Relaxed structures: amorphous Zr52Al22Ti14Sc12 oxide

A learned potential made each cell by melting and quenching, and DFT then relaxed it at 0 K.

A cell of the glass, with its volume free (Al8O64Sc4Ti5Zr18), relaxed in r2SCAN+rVV10:
99
Lattice="10.6 0 0 0 10.6 0 0 0 10.6" pbc="T T T"
O 8.314 7.332 0.041
Zr 9.381 9.18 0.044
O 6.551 1.182 0.159
O 1.487 1.696 0.312
Zr 9.349 5.425 0.309
Zr 4.015 7.012 0.273
O 8.473 3.533 0.449
O 2.732 8.64 0.485
Zr 6.021 9.776 0.653
O 0.358 4.044 0.803
Zr 10.132 2.156 1.093
Al 7.128 2.556 1.197
O 0.42 6.648 1.444
O 5.73 7.659 1.393
Zr 3.101 1.112 1.546
O 2.953 3.26 1.586
O 7.769 9.28 1.68
O 10.308 9.613 1.748
Al 7.412 7.438 1.855
O 5.678 3.106 1.964
O 8.212 5.825 1.991
O 3.377 6.219 2.094
Zr 1.322 8.436 2.128
O 4.809 10.423 2.114
Zr 1.626 5.082 2.167
O 8.347 1.861 2.299
O 1.924 0.005 2.606
O 0.138 2.012 3.017
Zr 4.336 3.435 3.357
O 10.082 4.653 3.508
O 2.801 8.512 3.538
Sc 9.154 9.38 3.481
O 3.607 1.502 3.631
O 7.921 7.633 3.612
O 0.125 8.253 3.816
O 2.135 3.666 3.983
Ti 8.485 5.734 3.986
O 1.691 6.158 4.01
Zr 4.261 9.929 4.015
Zr 9.014 2.685 4.107
O 7.597 4.168 4.107
Sc 3.725 6.768 4.127
O 5.248 8.111 4.219
O 4.816 5.132 4.329
Zr 1.571 1.457 4.442
O 8.071 1.316 5.105
O 5.375 2.841 5.059
O 0.197 10.558 5.051
Zr 0.791 4.785 5.183
Sc 1.517 8.594 5.26
O 5.764 10.275 5.347
O 8.399 9.38 5.395
O 2.783 10.324 5.449
O 7.044 6.164 5.488
O 10.486 2.922 5.644
O 9.593 5.886 5.609
Zr 6.766 8.2 5.568
Ti 6.041 4.603 5.765
O 3.052 7.461 5.962
Zr 6.369 1.462 6.088
O 2.078 1.983 6.332
Al 9.794 9.843 6.312
O 7.283 3.498 6.704
O 0.116 8.39 6.778
Al 2.93 0.547 7.057
O 1.088 5.597 7.053
O 5.007 4.915 7.209
O 5.554 7.883 7.282
O 4.509 1.241 7.381
Zr 9.771 6.681 7.442
Al 3.794 7.832 7.48
O 8.116 7.824 7.477
Sc 0.501 2.223 7.642
O 9.703 0.315 7.663
O 3.108 9.419 7.95
O 6.869 1.082 8.055
Al 7.864 3.782 8.346
O 1.743 0.768 8.444
O 9.162 2.602 8.575
Ti 8.483 0.854 8.849
O 8.424 5.406 8.768
Ti 1.67 5.586 8.849
O 3.148 6.804 8.767
O 1.336 3.685 8.862
Al 5.033 4.569 8.925
Zr 6.785 7.573 8.977
Zr 5.151 1.688 9.217
O 6.365 3.442 9.222
O 0.114 6.354 9.35
O 3.892 3.302 9.523
O 7.658 9.577 9.531
Ti 2.208 9.912 9.496
O 0.562 9.191 9.694
O 5.531 6.021 9.765
O 5.205 8.648 9.785
O 3.875 0.452 10.289
Al 2.263 3.382 10.417
O 9.365 0.677 10.489
O 2.49 5.251 10.585

A cell of the glass, with its volume free (Al8O66Sc4Ti5Zr19), relaxed in r2SCAN+rVV10:
102
Lattice="10.6039 0 0 0 10.6039 0 0 0 10.6039" pbc="T T T"
O 8.263 3.834 0.059
O 3.281 5.917 0.06
Zr 2.763 10.093 0.142
O 1.674 3.128 0.278
Zr 6.373 4.193 0.515
Ti 10.154 10.073 0.523
Zr 10.224 3.99 0.715
O 1.028 8.617 0.725
O 8.57 0.294 1.046
O 3.172 1.05 1.446
O 5.851 6.005 1.4
Zr 3.306 3.085 1.544
O 6.592 8.647 1.496
Zr 4.048 7.033 1.603
O 5.398 2.867 1.696
O 9.194 5.627 1.832
Sc 8.547 7.56 1.831
O 3.463 9.079 1.856
O 10.214 2.498 2.253
O 0.072 10.295 2.274
O 2.132 6.841 2.503
O 3.978 5.129 2.743
Zr 1.17 8.588 2.819
O 1.957 3.62 2.936
O 7.044 4.316 2.981
O 7.243 1.449 3.096
Sc 3.757 0.14 3.189
Zr 9.126 0.827 3.179
Al 5.844 5.718 3.26
O 10.063 7.673 3.302
Al 6.425 8.675 3.291
Ti 6.13 2.723 3.43
O 7.376 6.904 3.41
O 8.167 9.359 3.405
O 4.113 2.226 3.618
O 5.039 7.393 3.583
Al 0.528 2.976 3.768
Zr 8.894 5.466 3.862
O 5.445 10.05 3.921
Zr 2.27 5.414 3.97
O 2.187 9.865 4.012
O 0.223 4.8 4.115
O 9.58 2.42 4.561
O 5.341 5.013 4.931
O 10.107 0.053 5.036
O 1.495 1.929 5.035
Zr 9.079 8.809 5.242
O 5.908 2.487 5.335
O 8.108 4.334 5.412
O 2.769 6.841 5.472
O 8.885 6.777 5.537
Zr 3.707 2.613 5.553
O 2.538 4.274 5.718
O 0.583 8.531 5.727
O 7.363 10.066 5.707
Al 5.572 10.372 5.713
O 3.775 0.593 5.829
Sc 4.81 6.868 5.818
Zr 1.675 10.403 5.907
Ti 10.139 1.895 6.227
Ti 6.459 4.109 6.313
O 5.128 8.751 6.301
O 0.357 5.931 6.693
O 6.628 5.972 6.82
Ti 1.544 7.506 6.903
Zr 9.026 5.354 7.02
O 8.592 1.476 7.076
O 10.519 3.529 7.146
Al 1.456 4.593 7.143
O 2.621 9.055 7.225
O 0.771 0.934 7.372
O 4.893 3.362 7.431
O 8.864 9.049 7.375
Al 7.761 10.482 7.386
O 5.829 0.326 7.552
O 7.684 3.846 7.821
O 4.668 6.881 7.975
O 2.265 5.996 8.142
O 2.447 3.487 8.173
Zr 4.569 8.972 8.291
Al 6.564 6.655 8.483
O 0.467 7.915 8.541
O 8.426 6.568 8.577
Al 9.339 8.073 8.757
Zr 4.866 1.775 8.889
Zr 3.915 5.029 8.93
O 8.091 0.222 9.119
O 3.065 0.867 9.085
Zr 1.338 2.083 9.108
Zr 8.269 2.346 9.05
O 6.469 8.38 9.093
O 5.945 5.31 9.461
O 10.095 2.528 9.761
O 3.274 8.397 9.794
O 6.49 2.137 9.962
Sc 1.528 6.95 9.976
O 5.029 10.386 10.066
O 0.87 0.3 10.215
O 4.299 3.406 10.187
O 0.306 5.502 10.295
O 9.005 8.586 10.489
Zr 6.949 9.878 10.545

A cell of the glass, with its volume free (Al7O64Sc5Ti5Zr18), relaxed in r2SCAN+rVV10:
99
Lattice="10.5085 0 0 0 10.5085 0 0 0 10.5085" pbc="T T T"
Zr 10.182 2.9 0.034
O 3.646 8.55 0.602
O 9.208 9.753 0.668
O 1.074 1.172 0.831
O 6.962 6.106 0.792
O 6.422 1.364 0.883
Al 9.712 8.091 0.981
Zr 4.822 10.259 1.026
O 5.789 3.696 1.123
O 8.924 4.431 1.116
Zr 2.69 2.375 1.162
Zr 4.984 5.661 1.302
O 1.501 6.604 1.28
O 9.1 1.666 1.391
O 3.283 4.369 1.436
O 0.941 3.763 1.471
Al 10.416 0.171 1.727
O 0.431 8.925 2.13
Zr 2.394 8.2 2.345
O 4.427 1.529 2.365
O 8.841 7.406 2.365
O 5.841 9.368 2.45
Ti 6.081 2.442 2.499
O 3.045 10.101 2.451
Zr 8.113 5.493 2.555
O 3.947 6.851 2.637
Sc 1.504 5.233 2.814
Al 8.892 2.043 3.167
O 6.132 5.583 3.209
O 7.327 1.142 3.28
O 7.616 3.48 3.33
O 10.267 0.755 3.388
O 2.445 2.262 3.705
O 10.127 5.571 3.67
Al 3.455 0.699 3.757
O 5.096 3.35 3.999
O 1.529 7.309 4.024
Sc 10.016 7.764 3.977
Zr 6.754 9.851 4.111
O 9.973 2.951 4.303
Sc 4.977 6.755 4.381
O 8.766 9.436 4.423
O 2.735 5.009 4.502
O 4.95 0.348 4.679
Al 3.427 3.396 4.715
O 6.479 7.931 4.915
O 2.235 0.022 4.98
Zr 0.722 1.445 5.049
Ti 6.55 4.12 4.991
O 8.048 5.315 5.134
O 3.695 7.875 5.499
Zr 9.967 4.52 5.595
Ti 2.219 6.578 5.867
O 5.654 5.453 5.972
O 9.335 7.689 5.982
O 7.24 0.408 6.052
O 3.873 2.373 6.11
Al 5.449 1.274 6.151
O 6.563 2.766 6.247
O 1.266 3.049 6.298
Ti 8.832 9.58 6.31
O 9.768 0.808 6.354
O 0.596 5.864 6.5
Zr 7.339 6.888 6.536
Zr 3.056 9.499 6.569
O 1.557 8.13 6.835
O 9.021 3.588 7.036
O 3.124 5.523 7.028
O 4.698 0.079 7.248
Zr 8.29 1.892 7.435
O 7.516 8.825 7.355
O 1.856 0.581 7.751
Zr 2.576 2.51 7.788
O 8.629 6.097 7.894
O 9.956 9.275 7.889
O 5.89 7.143 7.981
Zr 10.368 7.25 8.043
Zr 4.739 5.511 8.19
Sc 5.805 9.232 8.338
O 3.759 8.593 8.38
O 4.319 3.411 8.494
O 6.735 1.106 8.64
Al 0.508 10.406 8.728
O 1.552 6.623 9.029
O 9.765 1.13 9.132
O 6.409 4.645 9.067
O 10.31 4.632 9.527
O 8.097 2.862 9.641
Ti 2.659 8.007 9.642
Zr 5.826 2.743 9.73
O 1.863 3.081 9.65
Zr 8.277 5.307 9.819
O 1.281 9.188 9.752
O 3.908 6.064 9.988
O 9.46 7.156 10.043
O 6.33 9.614 10.205
Sc 1.735 5.118 10.329
Zr 7.931 0.562 10.361
O 4.036 1.479 10.357

A cell of the glass, with its volume free (Al8O64Sc4Ti5Zr18), relaxed in r2SCAN+rVV10:
99
Lattice="10.4987 0 0 0 10.4987 0 0 0 10.4987" pbc="T T T"
O 8.261 3.961 0.024
O 0.418 3.743 0.34
O 4.767 6.102 0.345
O 3.587 0.474 0.4
O 6.469 9.122 0.44
O 7.234 6.392 0.66
O 10.215 6.418 0.731
Sc 6.423 4.472 1.071
O 8.84 9.237 1.079
Ti 9.187 2.795 1.23
Zr 1.667 0.268 1.271
O 7.893 1.237 1.309
O 2.185 6.737 1.356
O 10.371 1.348 1.494
Sc 4.727 9.618 1.529
O 5.192 2.725 1.685
Zr 0.882 5.083 1.977
Zr 7.472 7.892 2.041
O 2.892 9.229 2.13
Zr 4.056 6.312 2.332
O 7.595 3.414 2.395
O 2.784 4.468 2.393
O 5.511 7.836 2.415
Zr 9.197 0.062 2.731
O 5.507 0.35 2.699
Al 6.603 1.75 2.674
O 0.571 9.683 2.733
O 10.054 3.679 2.814
O 2.519 1.551 2.933
O 5.467 4.972 2.919
O 8.04 6.262 3.275
Zr 3.976 3.103 3.525
O 0.486 6.546 3.451
Zr 1.783 8.262 3.546
O 8.468 8.798 3.645
O 7.828 1.029 3.839
O 3.563 7.379 3.994
Zr 7.234 4.592 4.215
O 0.017 1.202 4.255
O 5.884 2.665 4.276
Al 9.907 2.841 4.401
Ti 1.851 0.938 4.561
Zr 9.416 7.263 4.611
O 2.719 9.843 4.746
O 3.511 4.617 4.859
O 8.325 3.12 5.113
O 0.561 8.397 5.311
O 2.88 2.223 5.37
O 0.556 3.652 5.419
Al 7.214 1.607 5.464
Zr 4.534 8.894 5.5
O 6.139 5.379 5.694
O 8.828 5.668 5.707
O 6.038 0.075 5.793
O 6.352 8.078 5.927
Al 4.461 5.567 6.028
Ti 2.254 3.852 6.254
O 8.456 0.491 6.449
O 1.407 5.671 6.442
O 8.81 8.25 6.444
O 3.75 7.156 6.458
Al 7.439 9.471 6.487
O 0.708 0.356 6.943
Sc 7.299 6.548 7.028
Ti 0.029 9.151 7.029
O 6.471 2.181 7.086
Zr 10.094 4.652 7.119
O 4.022 9.803 7.17
O 3.82 4.446 7.255
Al 2.257 6.891 7.337
O 9.44 2.811 7.504
Ti 5.538 0.649 7.678
Al 9.654 1.051 7.733
O 1.398 3.544 7.939
O 1.535 8.405 7.933
O 8.155 4.918 8.09
O 5.531 6.27 8.195
O 6.699 9.647 8.181
O 3.97 1.359 8.442
O 9.537 9.735 8.523
O 10.425 6.217 8.628
Sc 7.606 2.951 8.656
O 7.761 7.434 8.91
Zr 2.758 10.151 8.869
O 2.595 6.301 8.997
Zr 4.169 4.99 9.158
O 8.888 1.484 9.376
O 6.312 1.182 9.505
Al 1.482 2.962 9.619
O 4.086 8.766 9.636
O 1.488 1.213 9.738
O 5.789 3.787 9.696
Zr 5.78 7.667 9.65
Zr 8.766 5.918 9.811
Zr 7.996 10.247 9.942
O 3.135 3.468 10.087
Zr 1.21 7.312 10.104
Zr 4.664 2.064 10.316
O 1.408 9.257 10.365

A cell of the glass, with its volume free (Al8O66Sc4Ti5Zr19), relaxed in r2SCAN+rVV10:
102
Lattice="10.6764 0 0 0 10.6764 0 0 0 10.6764" pbc="T T T"
Zr 8.902 1.41 0.214
O 4.999 2.776 0.446
O 2.062 2.948 0.384
O 5.731 5.217 0.467
O 8.314 5.331 0.477
O 5.087 7.806 0.492
O 0.453 5.598 0.661
Al 0.514 7.33 1.111
Zr 8.864 9.044 1.069
O 3.081 5.06 1.249
O 1.629 0.058 1.285
O 7.015 0.34 1.333
O 2.1 8.04 1.521
O 4.527 0.145 1.596
O 9.681 0.106 1.582
Zr 6.957 6.501 1.606
O 8.169 2.766 1.675
Zr 3.715 6.927 1.72
Zr 9.603 4.372 1.818
Sc 4.886 4.14 2.022
O 0.159 2.652 2.147
Ti 1.853 3.423 2.234
O 10.023 7.845 2.359
O 7.316 8.449 2.443
Zr 2.879 10.04 2.669
O 8.427 5.897 2.829
O 5.358 6.065 2.884
Zr 5.979 10.02 2.877
Sc 0.326 0.785 2.968
O 4.407 8.594 2.953
O 2.34 1.737 3.08
O 0.778 4.823 3.107
O 5.679 2.828 3.345
Zr 7.671 2.173 3.536
O 3.229 4.029 3.541
O 3.027 6.678 3.781
O 8.887 3.815 3.918
O 9.371 1.049 3.966
O 1.451 9.931 4.081
O 4.318 0.303 4.158
Zr 9.056 7.236 4.313
O 6.912 0.356 4.371
Zr 3.916 2.295 4.396
Ti 1.798 5.604 4.448
Zr 4.906 7.409 4.744
O 0.486 6.872 4.989
O 7.039 7.021 4.969
O 9.402 9.082 4.963
O 5.588 9.114 5.298
O 7.976 2.258 5.653
Ti 8.924 3.948 5.718
Al 5.479 0.137 5.808
Zr 8.778 0.145 5.753
O 0.107 3.964 5.918
O 2.659 2.417 6.017
O 8.993 5.907 6.038
Zr 1.171 9.027 5.987
O 5.209 2.064 6.054
O 2.916 8.064 6.156
O 0.14 0.603 6.268
O 2.202 5.405 6.29
O 5.031 6.13 6.335
O 7.1 4.375 6.455
Al 6.894 6.118 6.493
O 6.895 0.416 7.024
Zr 0.867 2.323 7.025
O 4.143 0.079 7.079
Zr 0.284 5.967 7.129
O 10.675 7.948 7.29
Al 3.846 1.849 7.363
Zr 6.884 2.608 7.484
Zr 3.437 6.413 7.63
O 8.951 9.913 7.602
O 9.133 2.852 7.673
O 1.684 9.723 8.022
O 6.772 6.871 8.192
Al 3.42 9.735 8.297
O 2.355 1.879 8.367
O 0.79 3.988 8.461
O 5.029 2.504 8.568
O 9.366 5.514 8.625
O 4.179 8.132 8.583
Al 7.613 10.495 8.593
O 1.68 6.407 8.687
Sc 10.452 9.434 8.85
Al 9.807 3.817 8.961
O 6.896 4.205 9.047
O 3.893 4.989 9.088
O 6.134 9.798 9.347
O 7.342 1.461 9.424
Ti 7.794 5.783 9.469
Ti 5.839 8.047 9.534
O 0.011 0.865 9.585
O 3.643 0.069 9.786
Al 5.236 3.991 9.772
Sc 1.937 4.847 10.032
O 8.647 10.079 10.018
Zr 1.858 1.12 10.239
O 7.521 7.556 10.494
O 10.426 8.301 10.535
Zr 5.422 0.875 10.605
O 9.749 3.244 10.551

A cell of the glass, with its volume free (Al8O64Sc4Ti5Zr18), relaxed in r2SCAN+rVV10:
99
Lattice="10.5162 0 0 0 10.5162 0 0 0 10.5162" pbc="T T T"
Al 5.128 4.704 0.083
O 6.493 0.454 0.285
O 6.705 5.451 0.435
O 8.445 8.389 0.383
O 1.458 0.957 0.636
O 3.123 8.573 0.607
O 0.437 9.115 0.674
O 5.28 2.807 0.752
O 9.301 6.059 0.907
Zr 2.991 2.307 1.126
O 0.538 3.575 1.095
Ti 7.083 9.513 1.075
O 1.531 5.999 1.186
Al 9.701 2.338 1.298
O 8.077 3.034 1.505
O 3.957 4.659 1.549
O 3.761 0.565 1.686
Zr 3.283 6.835 1.787
Sc 9.728 8.056 1.909
Zr 1.949 9.839 1.868
Al 6.49 2.547 2.068
Sc 7.944 5.066 2.091
O 8.505 9.969 2.206
O 5.924 9.05 2.526
Zr 0.984 4.689 2.795
O 5.085 6.563 2.937
O 10.019 1.812 2.963
O 2.405 2.881 2.977
O 6.22 4.066 3.036
O 6.039 1.232 3.061
O 2.843 8.39 3.065
O 8.084 6.937 3.189
O 0.286 9.413 3.295
O 9.524 4.524 3.389
Ti 4.581 4.823 3.43
O 0.331 6.76 3.43
O 2.714 5.63 3.539
Zr 4.652 10.49 3.483
O 2.43 0.225 3.788
Zr 9.257 0.173 3.9
Zr 6.482 7.811 4.097
O 7.78 9.438 4.67
O 8.115 1.774 4.8
Sc 1.688 8.969 4.786
Zr 2.338 2.006 4.882
O 1.043 3.857 4.859
Zr 9.565 6.636 4.92
Zr 9.595 3.15 5.009
O 3.894 3.975 4.999
O 4.832 8.917 5.138
O 4.29 1.113 5.185
O 0.386 1.315 5.441
O 5.505 6.26 5.444
Sc 2.152 5.454 5.604
O 2.596 7.408 5.609
O 8.628 4.963 5.662
O 7.737 7.324 5.839
O 10.242 8.577 5.903
Al 4.246 7.335 6.134
O 6.465 3.718 6.338
O 0.406 6.138 6.401
Ti 7.052 5.582 6.453
O 2.211 10.306 6.484
Ti 8.099 9.232 6.641
Zr 7.252 1.718 6.667
Zr 4.346 10.327 6.836
O 9.078 0.255 6.925
O 2.674 2.735 6.902
O 6.538 10.213 6.887
O 9.054 2.833 7.002
Zr 4.563 3.682 6.974
Al 0.468 0.349 7.059
O 3.552 5.598 7.193
O 5.178 1.737 7.42
O 4.336 8.255 7.591
Zr 0.089 7.693 7.861
O 6.817 6.023 8.116
O 8.542 8.316 8.144
O 0.588 1.664 8.363
Al 2.036 2.636 8.53
O 0.49 9.672 8.498
O 7.373 1.957 8.738
Ti 9.216 2.327 8.821
Al 2.909 5.727 8.834
O 9.593 6.252 8.873
O 4.975 3.929 8.978
O 1.583 6.861 9.002
O 4.443 10.383 8.957
O 1.881 4.295 9.119
Zr 5.428 1.647 9.517
O 3.272 2.084 9.629
O 9.457 3.804 9.641
Zr 4.394 8.463 9.591
Zr 7.819 6.808 9.796
Al 0.311 0.006 10.072
O 4.084 6.252 10.07
Zr 0.3 5.292 10.171
O 6.164 8.214 10.281
O 9.523 1.18 10.417
